Relaxed crystal structures

Cr2SeSCl2 (Pmm2), relaxed in r2SCAN+rVV10:
{"group": "Pmm2", "cell": {"a": 3.473, "b": 4.918, "c": 7.253}, "sites": [["Cr", "1a", 0, 0, 0], ["Cr", "1d", 0.5, 0.5, 0.2875], ["Se", "1b", 0, 0.5, 0.0438], ["S", "1c", 0.5, 0, 0.2277], ["Cl", "1b", 0, 0.5, 0.5086], ["Cl", "1c", 0.5, 0, 0.7773]]}
